Relaxed point defects in Sb2Os6Mg15H36 (Imm2)

Each is one defect in a periodic cell, named by the atoms that it adds and removes. Nearby atoms may have rearranged, and its site needn't be the most stable one. Unless it was free, the lattice is the bulk crystal's, which may come from another functional.

Li in place of one Mg atom (H36LiMg14Os6Sb2, charge +1), loosely relaxed in r2SCAN:
59
Lattice="4.6957 4.6956 -6.6224 4.6957 4.6956 6.6224 4.6957 -4.6956 -6.6224" pbc="T T T"
H 8.217 -1.136 -10.111
H 8.216 1.135 -10.107
Mg 7.137 -2.234 -8.325
H 7.107 -0.001 -8.297
Mg 7.138 2.232 -8.325
H 9.399 2.34 -8.336
H 5.898 -1.203 -6.615
Os 7.101 0 -6.607
H 8.337 1.143 -6.603
H 10.452 1.148 -6.607
H 5.902 1.207 -6.615
Sb 7.708 4.693 -6.547
Sb 11.076 4.697 -6.545
H 4.688 -2.458 -5.108
Mg 4.696 -0.001 -5.098
H 4.688 2.457 -5.108
Mg 7.061 -2.266 -4.889
H 7.095 0 -4.921
Mg 7.063 2.263 -4.888
H 9.377 2.373 -4.843
Mg 9.392 4.695 -4.353
H 5.877 3.557 -3.475
H 5.877 5.833 -3.479
Os 4.696 -2.346 -3.414
H 3.444 -1.204 -3.427
H 5.95 -1.205 -3.423
H 3.447 1.201 -3.43
H 5.953 1.206 -3.419
Os 4.698 2.345 -3.415
H 8.197 -1.114 -3.169
H 8.198 1.112 -3.171
Os 9.392 2.31 -3.151
Os 9.394 7.081 -3.151
H 8.151 3.463 -3.128
H 10.628 3.469 -3.122
H 8.155 5.925 -3.126
H 10.632 5.924 -3.125
Mg 4.697 -0.001 -2.194
Mg 4.699 4.695 -1.889
H 4.705 2.354 -1.714
Mg 6.951 2.462 -1.703
H 6.974 4.695 -1.676
Mg 6.952 6.929 -1.704
Mg 9.394 4.695 -1.45
H 9.409 2.145 -1.449
H 9.406 7.245 -1.449
H 3.638 3.547 0.02
H 8.189 3.488 0.006
H 5.753 3.552 0.016
Os 6.99 4.695 0.014
H 8.193 5.898 0.006
Mg 7.03 2.428 1.733
Mg 4.697 4.695 1.701
H 7.004 4.695 1.7
Mg 7.032 6.963 1.732
H 4.687 2.322 1.78
H 5.894 3.581 3.452
H 5.894 5.81 3.454
Li 4.709 4.695 4.755
